Relaxed structures from a DFT study of interstitial H in amorphous In-Ga-Zn oxide (In:Ga:Zn = 1:2:1)

They can include metastable forms and reference structures, such as a clean host or a free molecule. Learned potentials proposed many of the starting structures, and made any amorphous part.

A periodic cell (Ga36HIn18O99Zn18, charge +1), relaxed in r2SCAN:
172
Lattice="12.9681 0 0 0 12.9681 0 0 0 12.9681" pbc="T T T"
O 0.039 1.448 0.144
Ga 11.455 8.379 0.135
Ga 5.846 10.728 0.086
Ga 1.239 6.331 0.237
O 2.697 7.606 0.221
O 2.27 12.625 0.314
O 12.756 4.992 0.445
O 6.8 9.154 0.425
O 11.546 10.245 0.353
O 5.227 5.226 0.518
Zn 2.605 3.59 0.706
O 9.695 8.194 0.732
O 0.016 7.711 0.886
In 11.097 1.395 0.988
O 3.364 1.865 1.125
O 4.785 11.884 1.088
O 7.694 3.651 1.183
Ga 9.261 6.422 1.215
O 7.325 11.677 1.232
Ga 1.496 1.106 1.325
O 2.32 5.318 1.361
Zn 3.853 6.512 1.367
O 1.753 10.183 1.381
O 9.094 1.071 1.518
O 7.534 6.581 1.737
Ga 6.569 5.033 1.754
H 8.715 11.161 1.952
Ga 12.823 4.167 2.09
Ga 0.79 8.875 2.122
Ga 11.245 10.959 2.076
O 1.13 2.785 2.204
O 11.303 3.088 2.242
Zn 6.477 8.2 2.157
O 11.723 12.682 2.18
O 6.32 1.439 2.337
O 10.557 5.9 2.341
Ga 7.961 2.209 2.358
In 2.928 11.632 2.359
Ga 6.076 12.56 2.352
O 9.437 10.798 2.543
Zn 4.451 1.924 2.724
O 4.669 7.646 2.69
O 1.322 12.931 2.796
O 12.184 9.599 2.939
O 4.309 0.055 3.349
O 1.76 7.928 3.349
O 6.253 4.822 3.541
Ga 12.715 0.102 3.845
O 8.76 2.964 3.842
O 3.669 3.323 3.771
O 0.415 4.804 3.793
Ga 3.508 8.484 3.837
O 7.288 8.763 3.821
Ga 10.628 2.817 3.943
O 3.608 10.353 3.932
O 6.71 11.808 3.936
Ga 10.689 6.111 4.113
In 1.686 3.067 4.226
Zn 0.716 6.676 4.33
In 8.301 10.579 4.334
O 11.262 1.21 4.48
Ga 4.851 4.329 4.672
Ga 11.705 9.532 4.737
O 11.841 7.391 4.78
O 10.971 4.378 4.941
O 12.053 11.593 4.886
O 0.95 1.259 4.993
O 9.093 6.392 5.034
In 7.768 4.311 5.098
In 5.064 12.264 5.089
Ga 7.62 7.608 5.151
O 9.913 9.437 5.168
O 6.024 3.2 5.572
O 3.373 8.29 5.709
Zn 10.622 12.835 5.847
Zn 3.011 10.177 5.918
O 4.159 5.393 6.007
O 6.96 6.133 6.107
O 1.697 11.535 6.096
Ga 1.977 0.407 6.199
O 1.593 3.65 6.293
In 12.639 4.507 6.262
O 0.861 6.373 6.302
O 12.693 9.438 6.313
O 8.796 11.506 6.285
O 3.767 0.38 6.482
Zn 2.763 6.718 6.641
O 7.59 8.811 6.596
O 6.16 0.393 6.677
O 9.409 1.229 6.663
O 4.875 10.754 6.684
Ga 0.032 11.194 6.814
Ga 9.206 9.7 6.925
O 8.808 4.098 6.964
In 12.301 7.581 7.126
Ga 5.503 5.854 7.22
In 9.298 6.197 7.203
In 5.486 2.406 7.365
Ga 10.026 2.724 7.393
O 11.871 2.838 7.406
Zn 5.844 9.211 7.388
O 11.614 12.195 7.453
In 8.013 0.08 7.634
O 11.376 5.652 7.596
O 10.183 8.096 7.669
Ga 4.935 12.301 7.778
O 1.204 0.701 7.879
Ga 2.449 3.933 7.882
O 5.262 7.449 8.065
O 5.943 4.434 8.24
O 3.696 2.651 8.391
O 2.743 5.694 8.404
Ga 0.076 2 8.578
O 9.193 10.219 8.74
O 0.931 10.97 8.66
O 7.017 1.949 8.793
Zn 10.598 11.711 8.916
O 6.49 12.164 8.969
In 7.717 3.955 9.137
O 12.723 8.191 9.136
O 3.731 11.977 9.135
Ga 1.937 12.454 9.118
O 1.194 3.376 9.177
O 9.715 3.053 9.251
Zn 10.755 4.765 9.288
O 8.948 5.777 9.293
O 5.981 9.556 9.514
O 9.163 12.855 9.547
In 10.305 8.6 9.765
Ga 5.456 7.816 9.877
Ga 0.285 9.837 9.929
O 12.167 1.458 10.132
In 7.731 10.691 10.127
Ga 2.972 6.001 10.211
O 11.422 10.381 10.231
O 3.683 7.7 10.44
Zn 4.733 10.92 10.36
O 1.943 0.665 10.513
In 6.492 0.797 10.477
In 3.217 2.481 10.462
Zn 12.751 6.792 10.494
In 10.077 1.49 10.647
O 11.956 4.972 10.68
O 4.046 4.62 10.821
O 6.325 6.631 10.948
O 8.504 8.452 10.923
Zn 0.632 4.068 11.036
Zn 8.296 6.467 11.063
O 7.149 4.075 11.231
O 4.727 1.326 11.327
O 1.41 6.052 11.253
O 1.459 9.603 11.315
O 11.323 7.734 11.412
Ga 0.372 0.76 11.461
O 6.479 11.742 11.547
O 12.93 11.932 11.565
O 8.02 1.51 11.729
Ga 5.602 5.076 11.667
O 1.907 3.058 11.937
Ga 3.022 8.763 11.865
Ga 11.165 11.344 11.858
O 4.342 10.042 12.004
O 9.101 10.813 11.977
O 10.484 0.07 12.257
O 10.201 2.929 12.31
Zn 11.095 4.713 12.442
Ga 8.396 3.419 12.458
O 9.239 5.484 12.543
Ga 8.496 9.162 12.67
Zn 1.263 11.068 12.706
Zn 3.966 0.434 12.831
In 8.442 12.763 12.9

A periodic cell (Ga36HIn18O99Zn18, charge +1), relaxed in HSE06:
172
Lattice="12.9681 0 0 0 12.9681 0 0 0 12.9681" pbc="T T T"
O 0.047 1.449 0.12
Ga 5.843 10.729 0.087
O 2.682 7.622 0.228
Ga 11.434 8.41 0.174
Ga 1.229 6.353 0.254
O 2.299 12.644 0.277
O 11.504 10.274 0.413
O 12.743 5.032 0.454
O 5.225 5.23 0.478
O 6.8 9.174 0.469
Zn 2.63 3.602 0.669
O 9.672 8.209 0.754
O 12.967 7.742 0.912
In 11.115 1.401 0.977
O 3.392 1.883 1.11
O 7.682 3.643 1.148
O 4.795 11.887 1.094
Ga 9.206 6.438 1.206
O 7.339 11.7 1.222
Ga 1.529 1.121 1.28
O 2.315 5.319 1.347
Zn 3.854 6.511 1.34
O 1.72 10.222 1.414
O 9.11 1.108 1.499
Ga 6.545 5.011 1.727
O 7.491 6.571 1.769
H 8.729 11.198 2.006
Ga 12.864 4.155 2.06
Ga 0.774 8.905 2.144
Ga 11.247 11.004 2.147
O 1.142 2.775 2.195
O 11.302 3.13 2.176
Zn 6.462 8.204 2.205
O 11.725 12.726 2.211
O 6.334 1.437 2.345
Ga 7.961 2.227 2.345
Ga 6.088 12.565 2.347
O 10.451 5.898 2.365
In 2.948 11.636 2.368
O 9.438 10.852 2.61
Zn 4.453 1.918 2.73
O 4.655 7.619 2.695
O 1.359 12.95 2.74
O 12.169 9.629 2.997
O 1.726 7.918 3.345
O 4.333 0.044 3.368
O 6.219 4.664 3.475
Ga 12.803 0.178 3.821
O 8.771 2.991 3.824
O 3.66 3.303 3.788
O 0.416 4.781 3.772
Ga 3.479 8.46 3.82
Ga 10.641 2.895 3.88
O 7.273 8.776 3.888
O 3.581 10.313 3.891
O 6.731 11.834 3.928
Ga 10.604 6.08 4.122
In 1.69 3.083 4.226
Zn 0.702 6.638 4.309
In 8.283 10.586 4.374
O 11.41 1.381 4.465
Ga 4.843 4.312 4.682
O 11.802 7.332 4.728
Ga 11.624 9.244 4.721
O 10.972 4.406 4.941
O 12.152 11.771 4.921
O 1.078 1.25 4.963
In 7.723 4.275 5.099
O 9.067 6.392 5.137
In 5.154 12.363 5.117
Ga 7.563 7.561 5.17
O 9.882 9.449 5.216
O 6.003 3.166 5.583
O 3.377 8.268 5.687
O 6.714 6.064 5.826
Zn 10.877 0.108 5.879
Zn 3.087 10.183 5.883
O 4.066 5.286 6.053
O 1.74 11.505 6.134
Ga 2.018 0.372 6.205
O 1.542 3.667 6.293
In 12.616 4.51 6.275
O 0.829 6.395 6.287
O 12.652 9.406 6.251
O 8.505 11.326 6.378
O 3.801 0.352 6.508
O 9.426 1.197 6.648
Zn 2.746 6.719 6.636
O 6.183 0.426 6.72
O 4.945 10.759 6.652
Ga 12.965 11.191 6.65
O 7.635 8.552 6.75
O 8.809 4.123 6.947
Ga 9.155 9.631 6.979
Ga 5.467 5.843 7.166
In 9.388 6.215 7.243
In 12.377 7.604 7.232
In 5.498 2.426 7.398
Ga 9.992 2.722 7.384
O 11.843 2.822 7.401
Zn 5.874 9.195 7.379
O 11.618 12.152 7.449
In 8.035 0.028 7.622
O 11.422 5.658 7.631
O 10.261 8.104 7.736
Ga 4.954 12.277 7.787
O 1.211 0.708 7.855
Ga 2.439 3.953 7.859
O 5.235 7.425 8.032
O 5.989 4.461 8.197
O 3.697 2.689 8.38
O 2.684 5.71 8.412
Ga 0.081 1.996 8.563
O 0.925 10.969 8.661
O 7.015 1.972 8.814
O 9.192 10.197 8.786
Zn 10.613 11.69 8.922
O 6.504 12.163 8.981
In 7.721 3.968 9.137
O 3.733 11.956 9.124
Ga 1.933 12.436 9.083
O 9.704 3.047 9.234
O 1.182 3.379 9.156
O 12.79 8.2 9.19
Zn 10.766 4.733 9.308
O 8.96 5.769 9.286
O 5.977 9.533 9.496
O 9.192 12.877 9.509
Ga 5.442 7.793 9.838
In 10.305 8.631 9.82
Ga 0.306 9.871 9.948
O 12.166 1.449 10.114
In 7.709 10.666 10.136
Ga 2.959 6 10.209
O 11.432 10.39 10.262
In 3.21 2.462 10.433
O 3.686 7.688 10.444
Zn 4.731 10.904 10.361
O 1.927 0.665 10.469
In 6.497 0.788 10.463
Zn 12.745 6.807 10.549
In 10.084 1.484 10.629
O 11.954 4.985 10.7
O 4.048 4.623 10.787
O 6.325 6.62 10.905
Zn 0.645 4.082 11.013
O 8.501 8.462 10.956
Zn 8.292 6.477 11.054
O 7.151 4.074 11.216
O 4.727 1.318 11.284
O 1.415 6.057 11.273
O 1.48 9.619 11.329
Ga 0.373 0.747 11.439
O 11.324 7.774 11.447
O 6.463 11.715 11.535
Ga 5.6 5.075 11.632
O 12.928 11.928 11.591
O 8.013 1.485 11.72
O 1.927 3.064 11.908
Ga 3.028 8.757 11.86
Ga 11.17 11.349 11.891
O 4.348 10.028 12.01
O 9.092 10.826 11.981
O 10.486 0.08 12.253
O 10.18 2.936 12.264
Ga 8.379 3.383 12.434
Zn 11.075 4.721 12.456
O 9.228 5.513 12.543
Ga 8.484 9.189 12.695
Zn 1.297 11.081 12.709
Zn 3.997 0.452 12.825
In 8.461 12.773 12.907

A periodic cell (Ga36In18O99Zn18), relaxed in r2SCAN:
171
Lattice="12.9681 0 0 0 12.9681 0 0 0 12.9681" pbc="T T T"
O 0.003 1.56 0.148
Ga 11.446 8.409 0.108
Ga 5.707 10.755 0.087
Ga 1.211 6.3 0.253
O 2.656 7.59 0.28
O 11.662 10.265 0.312
In 8.717 12.497 0.434
O 12.733 4.98 0.461
O 5.243 5.222 0.543
O 6.747 9.192 0.454
Zn 2.599 3.55 0.711
O 9.703 8.27 0.777
O 12.964 7.709 0.871
In 11.118 1.473 1.044
O 6.967 11.812 1.082
O 4.518 11.887 1.102
O 3.335 1.814 1.177
O 7.694 3.621 1.232
Ga 1.452 1.119 1.324
Ga 9.277 6.488 1.254
O 2.315 5.279 1.359
Zn 3.843 6.475 1.382
O 1.758 10.226 1.376
O 9.14 1.142 1.699
Ga 6.594 5.032 1.776
O 7.538 6.591 1.775
Ga 11.281 11.007 2.039
Ga 12.824 4.189 2.115
Ga 0.8 8.877 2.083
O 1.107 2.78 2.246
Zn 6.451 8.205 2.162
O 9.465 11.052 2.186
O 11.817 12.737 2.184
O 11.293 3.145 2.313
O 6.273 1.478 2.449
O 10.555 5.946 2.392
Ga 5.926 12.606 2.354
Ga 7.92 2.23 2.48
In 2.918 11.56 2.519
O 4.669 7.584 2.727
Zn 4.392 1.922 2.786
O 1.374 12.902 2.751
O 12.218 9.632 2.916
O 1.747 7.927 3.337
O 4.302 0.036 3.455
O 6.263 4.773 3.553
O 3.655 3.34 3.815
O 0.428 4.843 3.794
O 7.362 8.795 3.771
Ga 12.751 0.117 3.852
O 8.767 2.997 3.93
Ga 3.497 8.413 3.869
O 6.751 11.827 3.865
Ga 10.634 2.832 4.009
O 3.647 10.265 3.967
In 8.443 10.654 3.969
Ga 10.698 6.121 4.161
In 1.667 3.11 4.254
Zn 0.707 6.698 4.36
O 11.297 1.228 4.524
Ga 4.869 4.315 4.705
Ga 11.725 9.543 4.709
O 11.842 7.424 4.8
O 1.028 1.235 4.947
O 12.113 11.611 4.885
O 11 4.4 5
O 9.112 6.42 5.095
Ga 7.65 7.658 5.136
O 9.905 9.513 5.058
In 7.774 4.344 5.166
In 5.236 12.323 5.158
O 6.042 3.207 5.628
O 3.363 8.259 5.74
Zn 3.095 10.181 5.941
Zn 10.603 12.842 5.851
O 4.144 5.353 6.05
O 6.91 6.167 6.039
O 1.746 11.523 6.082
Ga 2.037 0.396 6.184
O 8.83 11.577 6.215
O 1.574 3.652 6.313
O 0.854 6.378 6.329
O 12.7 9.454 6.291
In 12.63 4.514 6.365
O 3.819 0.363 6.523
O 7.614 8.782 6.625
O 6.22 0.435 6.734
O 9.412 1.274 6.693
Zn 2.763 6.704 6.692
O 4.949 10.762 6.688
Ga 9.172 9.793 6.835
Ga 0.05 11.214 6.773
O 8.826 4.134 7.035
In 12.306 7.616 7.141
Ga 5.519 5.844 7.218
In 9.313 6.237 7.259
In 5.55 2.423 7.447
Zn 5.876 9.194 7.421
O 11.61 12.173 7.436
Ga 10.03 2.735 7.483
O 11.876 2.845 7.499
O 10.194 8.158 7.634
In 8.072 0.073 7.685
O 11.382 5.687 7.668
O 1.172 0.681 7.818
Ga 4.982 12.29 7.827
Ga 2.453 3.923 7.893
O 5.243 7.424 8.07
O 6.007 4.456 8.267
O 3.721 2.668 8.39
O 2.741 5.68 8.435
O 0.938 10.949 8.635
Ga 0.101 1.966 8.66
O 9.141 10.25 8.704
O 7.013 1.937 8.932
Zn 10.599 11.703 8.906
O 6.562 12.139 8.958
O 12.746 8.186 9.142
O 3.725 11.915 9.116
Ga 1.94 12.444 9.057
O 1.197 3.392 9.184
In 7.74 3.948 9.238
O 9.72 3.043 9.342
Zn 10.748 4.765 9.348
O 8.959 5.808 9.345
O 5.945 9.499 9.508
O 9.234 12.894 9.572
In 10.257 8.621 9.742
Ga 5.449 7.758 9.887
Ga 0.27 9.849 9.924
O 12.225 1.469 10.236
Ga 2.963 5.952 10.245
O 11.393 10.372 10.212
In 7.694 10.622 10.164
O 1.949 0.749 10.349
Zn 4.678 10.852 10.374
In 3.279 2.471 10.461
Zn 12.735 6.787 10.509
O 3.688 7.64 10.49
In 6.562 0.685 10.613
O 11.958 4.958 10.732
In 10.136 1.438 10.753
O 4.075 4.594 10.842
O 6.355 6.575 10.939
O 8.47 8.507 10.954
Zn 0.611 4.008 11.064
Zn 8.332 6.506 11.132
O 7.155 3.984 11.324
O 1.401 6.031 11.275
O 1.407 9.544 11.33
O 4.75 1.294 11.357
O 11.295 7.759 11.387
O 6.278 11.605 11.441
O 12.958 11.915 11.443
Ga 0.558 0.718 11.57
Ga 5.633 5.04 11.7
Ga 11.216 11.358 11.835
O 8.06 1.301 11.929
O 1.943 3.027 11.933
Ga 2.964 8.704 11.882
O 4.236 10.003 12.035
O 9.075 10.83 12.009
O 10.546 0.033 12.392
O 10.151 2.918 12.378
Ga 8.287 3.106 12.531
Zn 11.032 4.721 12.474
O 9.299 5.629 12.581
Ga 8.463 9.211 12.739
Zn 1.246 11.052 12.689
Zn 3.876 0.414 12.816
O 2.013 12.843 12.925

A periodic cell (Ga36HIn18O99Zn18, net moment 1 μB), relaxed in r2SCAN:
172
Lattice="12.9681 0 0 0 12.9681 0 0 0 12.9681" pbc="T T T"
Ga 11.38 8.38 0.069
Ga 5.785 10.696 0.072
O 0.038 1.452 0.212
Ga 1.156 6.288 0.276
O 2.637 7.557 0.254
O 11.64 10.222 0.309
O 2.218 12.614 0.327
O 12.648 4.969 0.541
O 5.176 5.205 0.482
O 6.81 9.231 0.645
O 9.634 8.277 0.718
Ga 8.564 9.873 0.726
Zn 2.549 3.566 0.755
O 12.907 7.687 0.86
In 11.102 1.383 1.044
O 7.668 3.648 1.146
Ga 9.133 6.519 1.13
O 7.261 11.71 1.095
O 4.727 11.871 1.074
O 3.322 1.841 1.167
Ga 1.487 1.087 1.379
O 2.234 5.284 1.422
Zn 3.801 6.445 1.364
O 1.77 10.134 1.366
O 9.098 1.087 1.575
Ga 6.513 5.003 1.722
O 7.445 6.567 1.785
Ga 11.277 10.895 2.033
Ga 0.786 8.822 2.075
Ga 12.733 4.119 2.176
Zn 6.359 8.159 2.231
O 11.757 12.613 2.158
O 6.285 1.423 2.28
Ga 7.912 2.228 2.346
O 1.066 2.763 2.281
O 11.211 3.067 2.35
O 9.456 10.577 2.271
Ga 6.057 12.542 2.296
O 10.361 6.048 2.42
In 2.929 11.585 2.364
O 4.607 7.523 2.749
Zn 4.432 1.892 2.751
O 1.357 12.909 2.846
O 12.25 9.598 2.944
H 9.757 8.345 2.96
O 1.703 7.822 3.308
O 4.33 0.007 3.372
O 6.181 4.657 3.473
O 3.615 3.265 3.805
Ga 3.421 8.401 3.839
O 7.343 8.79 3.805
Ga 12.738 0.032 3.859
O 8.687 2.923 3.858
O 0.234 4.715 3.932
Ga 10.359 7.062 3.916
O 3.546 10.253 3.883
O 6.769 11.822 3.86
Ga 10.54 2.647 4.035
In 8.415 10.636 4.144
In 1.641 3.016 4.293
Zn 0.625 6.613 4.306
O 11.198 1.003 4.409
Ga 4.809 4.285 4.685
O 11.874 7.532 4.782
Ga 11.843 9.638 4.777
O 12.167 11.544 4.924
O 0.924 1.206 5.059
In 7.725 4.321 5.08
O 9.07 6.513 5.125
O 9.98 9.468 5.077
In 5.213 12.375 5.111
Ga 7.512 7.645 5.187
O 10.818 3.754 5.466
O 6.001 3.172 5.575
O 3.342 8.264 5.711
O 6.704 6.129 5.829
Zn 3.09 10.194 5.875
Zn 10.611 12.789 5.885
O 4.05 5.273 6.06
Ga 2.041 0.42 6.247
O 1.787 11.548 6.183
O 8.858 11.539 6.164
O 1.583 3.608 6.34
In 12.625 4.479 6.269
O 0.836 6.356 6.268
O 12.797 9.458 6.373
O 3.845 0.434 6.5
O 7.601 8.788 6.648
O 4.936 10.782 6.63
O 6.257 0.398 6.689
O 9.465 1.274 6.672
Zn 2.73 6.708 6.651
Ga 9.203 9.756 6.872
Ga 0.121 11.205 6.904
O 8.681 4.21 6.983
Ga 10.126 2.884 7.123
In 12.346 7.608 7.145
Ga 5.463 5.828 7.172
In 9.373 6.244 7.25
In 5.514 2.401 7.388
Zn 5.846 9.223 7.411
O 11.655 12.181 7.464
O 11.413 5.701 7.599
O 10.237 8.184 7.601
In 8.104 0.127 7.699
O 11.949 2.962 7.673
Ga 5.022 12.282 7.793
O 1.259 0.703 7.932
Ga 2.504 3.939 7.88
O 5.233 7.424 8.016
O 5.961 4.458 8.225
O 3.738 2.657 8.404
O 2.683 5.712 8.418
Ga 0.169 2.019 8.671
O 9.172 10.347 8.667
O 0.962 10.976 8.729
O 7.007 1.939 8.829
Zn 10.609 11.737 8.93
O 6.575 12.121 8.946
O 9.707 3.06 9.15
In 7.758 3.97 9.103
O 3.779 11.968 9.127
Zn 10.819 4.669 9.243
O 12.739 8.193 9.163
Ga 1.992 12.451 9.162
O 1.341 3.357 9.271
O 8.996 5.799 9.302
O 5.876 9.518 9.468
O 9.255 12.947 9.57
In 10.295 8.629 9.711
Ga 5.394 7.771 9.838
Ga 0.265 9.841 9.972
O 12.256 1.533 10.235
Ga 2.909 5.971 10.231
In 7.719 10.436 10.219
O 11.403 10.39 10.25
O 3.629 7.663 10.448
Zn 4.719 10.883 10.382
In 6.496 0.714 10.475
In 3.226 2.489 10.477
Zn 12.715 6.764 10.497
O 1.989 0.638 10.573
In 10.141 1.575 10.606
O 8.465 8.505 10.623
O 11.954 4.932 10.696
O 4.018 4.61 10.812
O 6.295 6.643 10.936
Zn 8.298 6.628 11.03
Zn 0.611 4.016 11.078
O 7.111 4.061 11.194
O 4.734 1.299 11.336
O 1.363 6.016 11.299
O 11.266 7.69 11.378
O 1.429 9.574 11.352
Ga 0.417 0.752 11.535
O 6.399 11.608 11.468
Ga 5.593 5.076 11.628
O 12.918 11.937 11.568
O 7.98 1.504 11.738
Ga 2.976 8.71 11.891
Ga 11.135 11.373 11.876
O 1.901 3.023 11.987
O 4.316 9.959 12.021
O 9.133 10.858 12.154
O 10.529 0.144 12.26
O 10.147 2.968 12.299
Ga 8.326 3.374 12.411
Zn 11.022 4.759 12.428
O 9.192 5.569 12.509
Zn 1.208 11.041 12.733
Zn 3.906 0.43 12.814
In 8.506 12.836 12.927

A periodic cell (Ga36HIn18O99Zn18, net moment 1 μB), relaxed in HSE06:
172
Lattice="12.9681 0 0 0 12.9681 0 0 0 12.9681" pbc="T T T"
Ga 11.375 8.399 0.082
Ga 5.782 10.692 0.065
O 0.042 1.444 0.218
O 2.628 7.554 0.233
Ga 1.147 6.289 0.276
O 11.632 10.236 0.325
O 2.226 12.615 0.33
O 12.635 4.972 0.549
O 5.191 5.212 0.472
Zn 2.539 3.557 0.741
O 6.813 9.25 0.672
O 9.647 8.315 0.791
Ga 8.555 9.913 0.754
O 12.901 7.695 0.86
In 11.118 1.358 1.061
O 7.652 3.631 1.134
Ga 9.125 6.542 1.148
O 7.26 11.726 1.078
O 4.734 11.862 1.079
O 3.325 1.84 1.175
Zn 3.797 6.448 1.343
Ga 1.494 1.079 1.384
O 2.234 5.281 1.398
O 1.755 10.139 1.376
O 9.105 1.113 1.551
Ga 6.516 4.996 1.72
O 7.436 6.562 1.793
Ga 11.268 10.9 2.05
Ga 0.771 8.829 2.082
Ga 12.744 4.106 2.171
Zn 6.354 8.157 2.25
O 11.757 12.613 2.175
O 6.299 1.409 2.316
O 1.077 2.757 2.284
O 11.227 3.048 2.349
O 9.447 10.62 2.291
Ga 6.065 12.53 2.301
Ga 7.916 2.229 2.353
In 2.93 11.576 2.363
O 10.329 6.069 2.457
O 4.591 7.521 2.74
H 9.867 8.262 2.749
Zn 4.429 1.87 2.762
O 1.359 12.896 2.841
O 12.238 9.602 2.954
O 1.685 7.812 3.3
O 4.344 12.95 3.381
O 6.18 4.623 3.465
O 3.615 3.239 3.833
Ga 3.4 8.387 3.83
O 7.342 8.787 3.822
Ga 12.749 0.028 3.869
O 8.699 2.934 3.855
O 0.243 4.704 3.924
Ga 10.354 7.096 3.947
O 3.516 10.234 3.863
O 6.779 11.813 3.864
Ga 10.553 2.648 4.036
In 8.414 10.62 4.159
In 1.64 3.021 4.295
Zn 0.608 6.607 4.311
O 11.216 1.009 4.418
Ga 4.81 4.275 4.683
O 11.874 7.546 4.796
Ga 11.832 9.645 4.79
O 12.172 11.543 4.925
O 0.959 1.202 5.046
In 7.714 4.298 5.09
O 9.974 9.459 5.087
In 5.251 12.405 5.118
O 9.085 6.549 5.159
Ga 7.519 7.647 5.199
O 10.844 3.741 5.47
O 5.997 3.174 5.592
O 3.323 8.259 5.697
O 6.709 6.118 5.801
Zn 3.102 10.199 5.85
Zn 10.612 12.797 5.891
O 4.062 5.278 6.049
Ga 2.047 0.403 6.246
O 1.782 11.539 6.196
O 8.851 11.535 6.172
O 1.577 3.621 6.339
In 12.627 4.481 6.285
O 0.82 6.357 6.278
O 12.77 9.463 6.391
O 3.847 0.411 6.499
Zn 2.724 6.7 6.645
O 4.947 10.795 6.612
O 6.255 0.421 6.703
O 9.457 1.278 6.676
O 7.599 8.79 6.654
Ga 9.199 9.754 6.878
Ga 0.119 11.202 6.913
O 8.697 4.216 6.968
Ga 10.131 2.883 7.119
Ga 5.477 5.825 7.151
In 12.344 7.613 7.155
In 9.39 6.241 7.258
In 5.527 2.423 7.41
Zn 5.843 9.228 7.401
O 11.657 12.182 7.462
O 11.416 5.705 7.601
O 10.234 8.184 7.629
In 8.1 0.134 7.697
O 11.95 2.964 7.683
Ga 5.007 12.285 7.784
O 1.266 0.704 7.927
Ga 2.499 3.934 7.881
O 5.238 7.415 7.998
O 5.989 4.466 8.21
O 3.746 2.668 8.406
O 2.684 5.701 8.42
Ga 0.172 2.013 8.669
O 9.164 10.355 8.674
O 0.952 10.984 8.737
O 6.997 1.947 8.846
Zn 10.605 11.745 8.928
O 6.564 12.13 8.938
O 9.705 3.06 9.137
In 7.768 3.971 9.104
O 3.774 11.957 9.121
Zn 10.816 4.668 9.246
O 12.743 8.197 9.165
Ga 1.993 12.45 9.156
O 1.342 3.348 9.266
O 8.987 5.79 9.291
O 5.877 9.503 9.456
O 9.264 0.008 9.552
In 10.298 8.658 9.719
Ga 5.388 7.757 9.816
Ga 0.262 9.842 9.972
O 12.26 1.531 10.233
Ga 2.907 5.964 10.231
In 7.707 10.417 10.21
O 11.405 10.409 10.253
O 3.632 7.653 10.441
Zn 4.722 10.864 10.369
In 6.477 0.696 10.463
In 3.222 2.481 10.472
Zn 12.702 6.775 10.512
O 1.978 0.639 10.561
In 10.156 1.582 10.589
O 8.478 8.518 10.627
O 11.945 4.942 10.702
O 4.02 4.609 10.811
O 6.294 6.638 10.915
Zn 8.301 6.635 11.026
Zn 0.614 4.029 11.064
O 7.116 4.064 11.193
O 4.721 1.282 11.316
O 1.36 6.017 11.294
O 1.442 9.585 11.338
O 11.272 7.742 11.382
Ga 0.417 0.751 11.537
O 6.403 11.579 11.451
Ga 5.596 5.079 11.621
O 12.914 11.943 11.585
O 7.93 1.464 11.749
Ga 2.976 8.705 11.877
Ga 11.136 11.38 11.887
O 1.902 3.02 11.969
O 4.315 9.952 12.015
O 10.095 2.978 12.248
O 9.142 10.87 12.176
O 10.53 0.158 12.256
Ga 8.271 3.285 12.401
Zn 10.993 4.757 12.428
O 9.22 5.649 12.521
Zn 1.218 11.043 12.732
Zn 3.914 0.436 12.828
In 8.521 12.836 12.93
